Relaxed structures from a DFT study of Cl on C's site next to interstitial O in SiC (P63mc)

They can include metastable forms and reference structures, such as a clean host or a free molecule. Learned potentials proposed many of the starting structures, and made any amorphous part.

A periodic cell (C199ClOSi200, charge +3), relaxed in HSE06:
401
Lattice="15.3642 0 0 -7.6821 13.3058 0 0 0 20.1129" pbc="T T T"
Si -7.674 13.303 -0.001
Si -4.597 13.294 0.004
C -3.051 10.58 1.818
C -1.487 13.279 1.819
C 0.018 0.003 1.892
C 9.249 0 1.875
C 12.31 0.002 1.88
C -1.536 2.665 1.881
C 1.534 2.662 1.882
C 4.592 2.66 1.875
C 7.704 2.663 1.852
C 10.762 2.664 1.878
C -3.072 5.32 1.879
C -0.002 5.319 1.877
C 3.071 5.318 1.884
C 6.147 5.318 1.891
C 9.222 5.318 1.879
C -1.528 7.964 1.87
C 1.542 7.975 1.878
C 4.615 7.981 1.884
C 7.687 7.983 1.885
C 10.758 7.974 1.877
C -6.135 10.647 1.894
C 0.014 10.631 1.874
C 3.086 10.642 1.882
C 6.156 10.645 1.886
C -4.56 13.283 1.934
Si 6.152 1.761 2.108
Si -2.991 12.321 2.397
Si -0.008 1.779 2.511
Si 3.044 1.772 2.523
Si 9.247 1.768 2.487
Si 12.301 1.774 2.505
Si -1.538 4.438 2.509
Si 1.524 4.443 2.508
Si 4.604 4.449 2.496
Si 7.69 4.447 2.49
Si 10.762 4.438 2.504
Si -3.07 7.091 2.505
Si 0.004 7.089 2.505
Si 3.078 7.099 2.505
Si 6.151 7.104 2.511
Si 9.222 7.098 2.503
Si -4.603 9.743 2.497
Si -1.519 9.724 2.488
Si 1.557 9.744 2.499
Si 4.623 9.756 2.51
Si 7.689 9.759 2.514
Si -6.133 12.418 2.523
Si 0.06 12.395 2.476
Si 3.106 12.413 2.506
Si 6.16 12.418 2.51
C -2.745 12.151 4.256
C -0.045 1.791 4.411
Cl 6.159 1.752 4.398
C 9.254 1.771 4.398
C 12.294 1.774 4.402
C 2.896 1.934 4.428
C -1.549 4.447 4.406
C 10.755 4.442 4.404
C 1.492 4.504 4.407
C 4.594 4.466 4.403
C 7.69 4.453 4.399
C -3.076 7.101 4.402
C -0.001 7.109 4.401
C 3.079 7.112 4.4
C 6.15 7.097 4.405
C 9.215 7.104 4.399
C -4.622 9.743 4.398
C -1.506 9.722 4.391
C 1.577 9.734 4.394
C 4.626 9.756 4.404
C 7.689 9.765 4.407
C -6.171 12.438 4.423
C 0.17 12.372 4.379
C 3.122 12.415 4.401
C 6.147 12.418 4.405
O 4.277 0.04 4.605
Si 12.312 0.002 5.034
Si 15.318 0.016 5.044
Si 10.805 2.678 5.035
Si 13.801 2.68 5.037
Si -3.075 5.335 5.032
Si 6.144 5.345 5.045
Si -0.035 5.36 5.036
Si 3.026 5.377 5.036
Si 9.247 5.362 5.034
Si -1.532 7.965 5.028
Si 1.541 7.976 5.029
Si 4.616 7.991 5.031
Si 7.683 7.994 5.031
Si 10.749 7.976 5.029
Si -3.067 10.514 5.046
Si -6.146 10.649 5.04
Si 0.056 10.563 5.022
Si 3.099 10.639 5.029
Si 6.153 10.646 5.032
Si 1.629 13.297 5.045
Si 1.392 2.775 5.058
Si 2.775 0.223 5.169
Si 7.99 2.832 5.151
Si 4.247 2.868 5.169
Si -1.345 12.848 5.157
C 9.229 0 6.915
C 12.286 0.005 6.917
C 15.34 0.014 6.928
C 1.491 2.691 6.941
C 4.583 2.669 6.938
C 7.683 2.664 6.935
C 10.751 2.667 6.918
C 13.809 2.673 6.922
C -0.02 5.34 6.921
C 3.059 5.33 6.919
C 6.139 5.327 6.916
C 9.213 5.327 6.916
C 12.281 5.331 6.917
C -1.547 7.991 6.915
C 1.533 7.986 6.912
C 4.606 7.986 6.913
C 7.677 7.987 6.914
C 10.744 7.987 6.914
C -3.091 10.646 6.921
C 0 10.639 6.907
C 3.074 10.645 6.911
C 6.142 10.649 6.915
C 9.206 10.649 6.917
C -1.538 13.277 6.917
C 2.994 0.033 6.981
Si 4.571 0.875 7.542
Si 3.071 8.872 7.549
Si 1.47 0.921 7.612
Si 7.702 0.871 7.556
Si 10.763 0.892 7.56
Si 13.808 0.899 7.561
Si -0.039 3.576 7.574
Si 3.014 3.577 7.596
Si 6.136 3.573 7.558
Si 9.245 3.571 7.586
Si 12.286 3.562 7.559
Si -1.552 6.221 7.557
Si 1.517 6.221 7.557
Si 4.598 6.222 7.555
Si 7.679 6.222 7.554
Si 10.752 6.219 7.555
Si -3.087 8.863 7.56
Si -0.005 8.86 7.552
Si 6.141 8.876 7.55
Si 9.21 8.874 7.551
Si -4.64 11.533 7.556
Si -1.543 11.482 7.585
Si 1.544 11.523 7.55
Si 4.608 11.535 7.551
Si 7.668 11.539 7.555
C 4.605 0.886 9.422
C 7.675 0.886 9.429
C 10.75 0.891 9.441
C 13.816 0.895 9.446
C 6.138 3.548 9.432
C 12.281 3.555 9.443
C -1.547 6.216 9.442
C 1.528 6.213 9.441
C 4.602 6.211 9.437
C 7.676 6.212 9.437
C 10.747 6.214 9.439
C -3.081 8.872 9.441
C -0.005 8.871 9.436
C 3.068 8.872 9.435
C 6.14 8.874 9.436
C 9.212 8.875 9.437
C -4.617 11.537 9.438
C -1.541 11.526 9.449
C 1.532 11.532 9.434
C 4.604 11.536 9.437
C 7.675 11.539 9.441
C 1.512 0.904 9.474
C -0.018 3.561 9.454
C 3.058 3.553 9.459
C 9.214 3.552 9.451
Si 3.059 0.004 10.066
Si 6.139 -0.001 10.063
Si 12.286 0.001 10.068
Si 15.345 0.003 10.081
Si 1.513 2.674 10.089
Si 4.601 2.661 10.065
Si 7.676 2.662 10.065
Si 10.755 2.663 10.073
Si 13.815 2.667 10.074
Si -0.012 5.333 10.073
Si 3.064 5.334 10.073
Si 6.139 5.329 10.064
Si 9.213 5.332 10.07
Si 12.284 5.329 10.068
Si -1.543 7.987 10.067
Si 1.533 7.987 10.064
Si 4.605 7.989 10.063
Si 7.676 7.989 10.063
Si 10.746 7.987 10.066
Si -3.086 10.642 10.07
Si 0.002 10.64 10.068
Si 3.072 10.645 10.062
Si 6.14 10.648 10.064
Si 9.209 10.648 10.065
Si 1.536 13.304 10.063
C 3.069 0.003 11.944
C 6.141 0.001 11.94
C 9.214 0.001 11.941
C 12.287 0.001 11.947
C 4.605 2.661 11.941
C 7.677 2.661 11.941
C 10.751 2.662 11.948
C 3.068 5.326 11.949
C 6.141 5.322 11.942
C 9.214 5.324 11.946
C 12.286 5.325 11.947
C -1.54 7.986 11.945
C 1.534 7.985 11.944
C 4.606 7.985 11.943
C 7.678 7.985 11.943
C 10.75 7.985 11.945
C -3.078 10.646 11.946
C -0.002 10.645 11.945
C 3.07 10.645 11.942
C 6.142 10.646 11.945
C 9.214 10.647 11.945
C 15.356 0.001 11.956
C 1.529 2.668 11.96
C 13.821 2.664 11.952
C -0.005 5.327 11.95
Si -0.008 1.776 12.584
Si 3.067 1.776 12.577
Si 6.141 1.774 12.572
Si 9.216 1.774 12.572
Si 12.288 1.774 12.579
Si -1.541 4.438 12.579
Si 1.531 4.441 12.583
Si 4.605 4.437 12.574
Si 7.678 4.437 12.572
Si 10.752 4.438 12.576
Si -3.077 7.099 12.575
Si -0.003 7.1 12.576
Si 3.071 7.1 12.576
Si 6.142 7.099 12.573
Si 9.214 7.099 12.574
Si -4.615 9.758 12.575
Si -1.54 9.758 12.574
Si 1.536 9.758 12.574
Si 4.607 9.758 12.574
Si 7.678 9.759 12.575
Si -6.151 12.42 12.577
Si -3.078 12.419 12.573
Si -0.002 12.418 12.571
Si 3.071 12.418 12.573
Si 6.14 12.418 12.581
C -0.002 1.773 14.47
C 3.072 1.774 14.465
C 6.144 1.774 14.46
C 9.218 1.773 14.46
C 12.291 1.773 14.466
C -1.538 4.436 14.466
C 1.536 4.436 14.469
C 4.608 4.434 14.462
C 7.68 4.435 14.46
C 10.753 4.435 14.463
C -3.074 7.097 14.462
C 0.001 7.097 14.463
C 3.073 7.097 14.464
C 6.145 7.096 14.463
C 9.216 7.097 14.461
C -4.612 9.757 14.462
C -1.537 9.757 14.461
C 1.539 9.756 14.461
C 4.61 9.757 14.464
C 7.681 9.757 14.465
C -6.146 12.418 14.465
C -3.074 12.418 14.461
C 0 12.418 14.459
C 3.074 12.417 14.461
C 6.146 12.418 14.469
Si 0 -0.001 15.087
Si 12.292 -0.001 15.084
Si -1.538 2.661 15.085
Si 1.534 2.66 15.085
Si 4.608 2.661 15.078
Si 7.682 2.662 15.075
Si 10.756 2.661 15.079
Si -3.074 5.323 15.082
Si -0.001 5.323 15.084
Si 3.072 5.324 15.082
Si 6.145 5.323 15.079
Si 9.217 5.324 15.079
Si -1.536 7.982 15.078
Si 1.537 7.983 15.082
Si 4.61 7.984 15.083
Si 7.681 7.984 15.083
Si 10.752 7.982 15.079
Si -6.147 10.644 15.084
Si -3.075 10.642 15.077
Si 0.003 10.642 15.076
Si 3.075 10.643 15.082
Si 6.146 10.644 15.086
Si -4.611 13.304 15.081
Si -1.536 13.304 15.075
Si 1.539 13.303 15.075
C -1.534 2.659 16.971
C 1.537 2.657 16.972
C 4.61 2.659 16.968
C 7.685 2.662 16.963
C 10.759 2.659 16.965
C -3.072 5.32 16.967
C 0.002 5.32 16.969
C 3.075 5.322 16.969
C 6.147 5.322 16.968
C 9.219 5.323 16.965
C -1.532 7.978 16.962
C 1.541 7.981 16.968
C 4.612 7.982 16.971
C 7.684 7.982 16.971
C 10.753 7.98 16.963
C -6.144 10.643 16.971
C -3.073 10.639 16.964
C 0.008 10.639 16.961
C 3.078 10.642 16.969
C 6.15 10.643 16.972
C -7.676 13.304 16.976
C -4.607 13.302 16.968
C -1.532 13.302 16.964
C 1.545 13.302 16.961
C 4.615 13.304 16.97
Si 1.542 0.883 17.599
Si 4.61 0.882 17.579
Si 7.694 0.884 17.568
Si 10.763 0.886 17.587
Si 13.834 0.886 17.596
Si 0.001 3.546 17.593
Si 3.069 3.549 17.584
Si 6.147 3.549 17.579
Si 12.295 3.547 17.591
Si 9.227 3.551 17.577
Si -1.535 6.205 17.589
Si 1.537 6.208 17.592
Si 4.611 6.209 17.593
Si 7.684 6.21 17.592
Si 10.757 6.208 17.589
Si -3.071 8.858 17.578
Si 0.004 8.864 17.587
Si 3.076 8.868 17.593
Si 6.148 8.87 17.596
Si 9.221 8.869 17.594
Si -4.608 11.528 17.591
Si -1.53 11.519 17.57
Si 1.543 11.527 17.587
Si 4.615 11.53 17.595
Si 7.686 11.53 17.598
C 1.552 0.881 19.503
C 4.619 0.88 19.483
C 7.703 0.885 19.463
C 10.768 0.887 19.483
C 13.839 0.886 19.491
C 0.002 3.545 19.487
C 6.148 3.545 19.484
C 12.297 3.547 19.485
C 3.065 3.551 19.482
C 9.235 3.553 19.474
C -1.533 6.201 19.482
C 1.538 6.206 19.487
C 4.612 6.206 19.492
C 7.684 6.207 19.49
C 10.757 6.205 19.484
C -3.068 8.846 19.463
C 0.005 8.861 19.482
C 3.078 8.867 19.489
C 6.15 8.869 19.491
C 9.223 8.869 19.491
C -4.6 11.526 19.49
C -1.526 11.509 19.463
C 1.545 11.528 19.485
C 4.617 11.53 19.49
C 7.69 11.531 19.494
Si 7.709 2.668 20.041
Si -1.511 13.279 20.021
Si -1.532 2.66 20.103
Si 1.531 2.659 20.104
Si 4.591 2.666 20.053
Si 10.769 2.66 20.096
Si -3.069 5.32 20.101
Si 0 5.318 20.101
Si 3.071 5.326 20.101
Si 6.148 5.326 20.1
Si 9.225 5.326 20.098
Si -4.606 7.976 20.098
Si -1.532 7.97 20.093
Si 1.542 7.978 20.1
Si 4.614 7.984 20.105
Si 7.685 7.985 20.106
Si -6.141 10.643 20.109
Si -3.067 10.608 20.061
Si 0.013 10.63 20.09
Si 3.084 10.641 20.103
Si 6.153 10.643 20.108
Si 1.559 13.301 20.088
Si 4.623 13.304 20.102

A periodic cell (C199ClOSi200, charge +1), relaxed in HSE06:
401
Lattice="15.3642 0 0 -7.6821 13.3058 0 0 0 20.1129" pbc="T T T"
Si 4.61 7.984 -0.002
C 9.252 0.011 1.84
C 4.589 2.681 1.838
C 7.708 2.685 1.84
C 0.007 10.617 1.838
C 0.001 0.002 1.881
C 3.061 0.004 1.867
C 6.154 0.005 1.921
C 12.301 0.004 1.878
C -1.533 2.664 1.883
C 1.536 2.664 1.879
C 10.763 2.666 1.877
C -3.069 5.324 1.883
C 0.001 5.323 1.884
C 3.072 5.325 1.884
C 6.146 5.324 1.881
C 9.227 5.329 1.878
C -4.607 7.983 1.881
C -1.535 7.982 1.879
C 1.538 7.981 1.884
C 4.609 7.984 1.886
C 7.681 7.984 1.884
C -3.075 10.632 1.867
C 3.074 10.644 1.881
C 6.146 10.644 1.884
C 9.217 10.644 1.88
Si 6.148 1.864 2.407
Si 0.079 12.376 2.407
Si 0.001 1.775 2.511
Si 3.07 1.78 2.496
Si 9.229 1.78 2.488
Si 12.298 1.777 2.509
Si -1.534 4.437 2.513
Si 1.536 4.437 2.512
Si 4.606 4.443 2.508
Si 10.761 4.44 2.509
Si 7.691 4.453 2.499
Si -3.071 7.097 2.511
Si 0.001 7.096 2.512
Si 3.073 7.097 2.513
Si 6.145 7.098 2.513
Si 9.22 7.101 2.508
Si -4.617 9.752 2.508
Si -1.533 9.752 2.496
Si 1.541 9.751 2.508
Si 4.611 9.757 2.513
Si 7.68 9.757 2.513
Si -6.155 12.415 2.508
Si -3.121 12.391 2.461
Si 3.093 12.418 2.499
Si 6.15 12.418 2.508
C 6.154 1.86 4.264
C 0.079 12.383 4.264
Si 6.188 0.025 4.37
C 0.004 1.773 4.405
C 3.074 1.777 4.391
C 9.228 1.78 4.391
C 12.299 1.776 4.403
C -1.533 4.437 4.406
C 1.538 4.435 4.405
C 4.609 4.427 4.409
C 10.76 4.441 4.403
C 7.692 4.451 4.394
C -3.072 7.1 4.405
C 0.001 7.098 4.405
C 3.071 7.095 4.407
C 6.143 7.094 4.407
C 9.218 7.104 4.398
C -4.612 9.76 4.398
C -1.534 9.758 4.391
C 1.529 9.762 4.409
C 4.605 9.757 4.407
C 7.68 9.756 4.405
C -6.145 12.416 4.398
C -3.083 12.413 4.375
C 3.092 12.42 4.394
C 6.152 12.415 4.398
Si 3.054 0.016 5.025
Si 9.253 0.009 4.997
Si 12.309 0.001 5.02
Si 4.609 2.646 5.014
Si -1.53 2.664 5.028
Si 1.536 2.664 5.027
Si 7.707 2.687 4.997
Si 10.77 2.67 5.024
Si -3.067 5.327 5.028
Si 0.003 5.324 5.027
Si 3.073 5.321 5.027
Si 6.146 5.32 5.027
Si 9.228 5.337 5.02
Si -1.535 7.982 5.027
Si 1.535 7.985 5.027
Si 4.607 7.982 5.028
Si 7.679 7.983 5.026
Si 10.752 7.984 5.025
Si -3.069 10.621 5.025
Si 3.071 10.646 5.027
Si 6.144 10.642 5.026
Si 9.215 10.643 5.032
Si -0.013 10.652 5.014
Si 7.681 13.303 5.025
Cl 6.652 0.293 6.4
C 2.945 0.006 6.895
C 9.342 0.014 6.914
C 4.637 2.581 6.925
C -1.526 2.664 6.915
C 1.534 2.664 6.916
C 10.78 2.676 6.915
C 7.755 2.761 6.914
C -3.065 5.33 6.915
C 0.005 5.325 6.913
C 3.079 5.312 6.913
C 6.143 5.306 6.916
C 9.233 5.357 6.907
C -1.536 7.98 6.916
C 1.531 7.994 6.913
C 4.603 7.98 6.914
C 7.671 7.978 6.913
C 10.731 7.959 6.909
C -3.131 10.531 6.895
C 6.135 10.638 6.913
C 9.204 10.636 6.918
C -0.055 10.709 6.925
C 3.057 10.65 6.916
C 4.647 13.301 6.907
C 7.649 13.298 6.909
Si 1.464 0.889 7.542
Si 10.849 0.897 7.546
Si 13.834 0.889 7.546
Si 3.078 3.537 7.549
Si 0.004 3.557 7.546
Si 9.274 3.625 7.546
Si 12.313 3.561 7.545
Si -1.527 6.209 7.546
Si 1.537 6.21 7.546
Si 4.61 6.206 7.545
Si 7.679 6.21 7.545
Si 10.759 6.214 7.546
Si -3.107 8.807 7.542
Si -0.008 8.881 7.549
Si 3.07 8.873 7.545
Si 6.139 8.867 7.543
Si 9.207 8.865 7.545
Si 4.608 11.529 7.545
Si 7.671 11.525 7.545
Si 8.059 1.105 7.643
Si 6.154 3.537 7.566
Si -4.618 11.527 7.552
Si 1.53 11.544 7.566
Si 4.368 0.863 7.712
Si -1.678 11.336 7.712
O -2.507 12.745 7.82
C 1.51 0.888 9.44
C 7.678 0.885 9.427
C 10.757 0.889 9.438
C 13.82 0.888 9.437
C 9.221 3.55 9.438
C 12.294 3.55 9.436
C -0.002 3.551 9.436
C 3.064 3.56 9.441
C -1.536 6.206 9.436
C 1.536 6.21 9.436
C 4.608 6.209 9.436
C 7.681 6.208 9.436
C 10.752 6.203 9.437
C -3.086 8.848 9.44
C 0.006 8.857 9.441
C 3.072 8.87 9.436
C 6.143 8.869 9.435
C 9.215 8.868 9.437
C 4.607 11.532 9.436
C 7.678 11.53 9.437
C 6.138 3.548 9.454
C -4.609 11.532 9.453
C 1.532 11.525 9.454
C 4.53 0.962 9.562
C -1.512 11.426 9.562
Si -1.587 13.277 10.031
Si 3.032 0.001 10.108
Si -1.536 2.662 10.06
Si 1.529 2.662 10.062
Si 4.585 2.705 10.121
Si 7.674 2.678 10.078
Si 10.761 2.665 10.064
Si -3.072 5.322 10.06
Si 0 5.322 10.06
Si 3.069 5.33 10.061
Si 6.144 5.329 10.064
Si 9.217 5.326 10.065
Si -1.54 7.977 10.062
Si 1.54 7.977 10.061
Si 4.609 7.984 10.059
Si 7.679 7.984 10.059
Si 10.745 7.973 10.065
Si -3.093 10.609 10.108
Si 0.025 10.602 10.121
Si 3.078 10.64 10.064
Si 6.145 10.642 10.059
Si 9.215 10.643 10.063
Si 1.547 13.29 10.078
Si 4.611 13.303 10.065
Si 7.668 13.303 10.065
C 6.144 -0.001 11.931
C 9.217 0 11.95
C -1.537 2.661 11.944
C 1.534 2.661 11.947
C 7.681 2.66 11.95
C 10.755 2.661 11.945
C -3.073 5.322 11.944
C 0 5.322 11.944
C 3.072 5.324 11.947
C 6.144 5.325 11.949
C 9.216 5.321 11.947
C -1.537 7.982 11.947
C 1.538 7.982 11.947
C 4.608 7.983 11.944
C 7.68 7.983 11.944
C 10.749 7.98 11.949
C 3.074 10.642 11.949
C 6.144 10.643 11.944
C 4.607 13.304 11.947
C 7.676 13.303 11.949
C 4.605 2.683 11.987
C -3.087 10.632 11.978
C 0.017 10.631 11.987
C 9.213 10.641 11.951
C -4.628 13.3 11.978
Si -0.002 1.773 12.575
Si 3.067 1.777 12.588
Si 6.141 1.772 12.577
Si 9.22 1.775 12.576
Si 12.292 1.774 12.573
Si -1.537 4.435 12.573
Si 1.536 4.436 12.575
Si 4.608 4.449 12.594
Si 7.679 4.438 12.578
Si 10.755 4.437 12.573
Si -3.076 7.095 12.575
Si 0 7.095 12.575
Si 3.073 7.096 12.575
Si 6.145 7.099 12.575
Si 9.214 7.096 12.576
Si 1.547 9.75 12.594
Si -4.622 9.751 12.59
Si -1.537 9.751 12.588
Si 4.611 9.756 12.575
Si 7.678 9.755 12.575
Si -6.158 12.412 12.59
Si -3.078 12.416 12.579
Si -0.004 12.416 12.577
Si 3.074 12.415 12.578
Si 6.143 12.416 12.576
C -0.001 1.773 14.464
C 3.07 1.775 14.474
C 6.145 1.773 14.467
C 9.219 1.775 14.463
C 12.292 1.773 14.462
C -1.537 4.435 14.463
C 1.536 4.436 14.465
C 4.609 4.443 14.478
C 7.68 4.435 14.466
C 10.754 4.436 14.462
C -3.075 7.096 14.464
C 0.001 7.096 14.465
C 3.074 7.097 14.465
C 6.145 7.098 14.465
C 9.216 7.096 14.465
C -4.616 9.755 14.476
C -1.537 9.755 14.474
C 1.542 9.754 14.478
C 4.61 9.757 14.465
C 7.679 9.756 14.466
C -6.152 12.415 14.476
C -3.073 12.419 14.469
C -0.001 12.419 14.467
C 3.072 12.417 14.466
C 6.144 12.417 14.465
Si 3.07 -0.001 15.087
Si 6.145 0 15.086
Si 9.218 0 15.083
Si 12.292 -0.001 15.083
Si 15.36 -0.001 15.088
Si -1.537 2.661 15.083
Si 1.533 2.662 15.086
Si 4.608 2.663 15.086
Si 7.682 2.661 15.083
Si 10.757 2.662 15.08
Si -3.073 5.322 15.083
Si 0 5.322 15.084
Si 3.071 5.326 15.088
Si 6.146 5.327 15.089
Si 9.218 5.323 15.083
Si -1.537 7.98 15.086
Si 1.538 7.98 15.088
Si 4.609 7.984 15.086
Si 7.681 7.984 15.087
Si 10.752 7.981 15.088
Si -3.075 10.643 15.087
Si 0.001 10.643 15.086
Si 3.077 10.643 15.089
Si 6.145 10.644 15.087
Si 9.213 10.642 15.092
C -0.002 0 16.972
C 3.072 0 16.973
C 6.146 0 16.97
C 9.22 0.001 16.968
C 12.294 0 16.967
C -1.536 2.662 16.968
C 1.533 2.662 16.968
C 4.609 2.662 16.971
C 7.684 2.662 16.968
C 10.758 2.663 16.963
C -3.072 5.323 16.968
C 0 5.323 16.97
C 3.072 5.326 16.971
C 6.147 5.326 16.971
C 9.22 5.325 16.967
C -4.61 7.982 16.972
C -1.537 7.981 16.968
C 1.538 7.981 16.971
C 4.61 7.984 16.971
C 7.682 7.984 16.972
C -3.073 10.644 16.973
C 0 10.644 16.971
C 3.077 10.644 16.971
C 6.146 10.645 16.972
C 9.216 10.643 16.975
Si 1.534 0.889 17.594
Si 4.61 0.887 17.593
Si 7.682 0.887 17.591
Si 10.761 0.891 17.587
Si 13.829 0.889 17.596
Si -0.001 3.549 17.597
Si 12.294 3.55 17.594
Si 3.068 3.552 17.59
Si 6.147 3.552 17.59
Si 9.225 3.552 17.587
Si -1.536 6.208 17.597
Si 1.536 6.209 17.599
Si 4.609 6.211 17.598
Si 7.684 6.211 17.598
Si 10.757 6.209 17.596
Si -3.073 8.868 17.594
Si 0.001 8.865 17.59
Si 3.074 8.87 17.598
Si 6.146 8.871 17.599
Si 9.218 8.869 17.599
Si -4.612 11.53 17.596
Si -1.537 11.533 17.593
Si 1.54 11.531 17.59
Si 4.611 11.532 17.598
Si 7.681 11.532 17.599
C 1.534 0.89 19.485
C 4.611 0.887 19.49
C 7.685 0.889 19.487
C 10.767 0.894 19.474
C 13.831 0.89 19.487
C -0.001 3.55 19.488
C 3.065 3.554 19.476
C 6.147 3.552 19.479
C 9.23 3.555 19.474
C 12.296 3.551 19.487
C -1.535 6.208 19.488
C 1.536 6.21 19.491
C 4.609 6.211 19.49
C 7.684 6.21 19.49
C 10.759 6.211 19.487
C -3.071 8.867 19.485
C 0.001 8.861 19.476
C 3.074 8.87 19.49
C 6.146 8.871 19.491
C 9.219 8.87 19.491
C -4.61 11.531 19.487
C -1.535 11.533 19.49
C 1.541 11.531 19.479
C 4.611 11.533 19.49
C 7.682 11.533 19.491
Si 0 0.001 20.107
Si 3.066 0.001 20.094
Si 6.147 0.001 20.1
Si 9.237 0.006 20.077
Si 12.297 0.003 20.104
Si -1.534 2.663 20.108
Si 1.534 2.664 20.104
Si 4.599 2.674 20.078
Si 7.696 2.674 20.077
Si 10.763 2.666 20.1
Si -3.07 5.324 20.108
Si 0.001 5.323 20.11
Si 3.072 5.325 20.108
Si 6.146 5.326 20.105
Si 9.224 5.326 20.104
Si -4.608 7.983 20.107
Si -1.535 7.98 20.104
Si 1.538 7.982 20.108
Si 7.682 7.984 20.11
Si -3.075 10.638 20.094
Si 0.006 10.63 20.078
Si 3.076 10.644 20.105
Si 6.146 10.644 20.11
Si 9.216 10.643 20.107
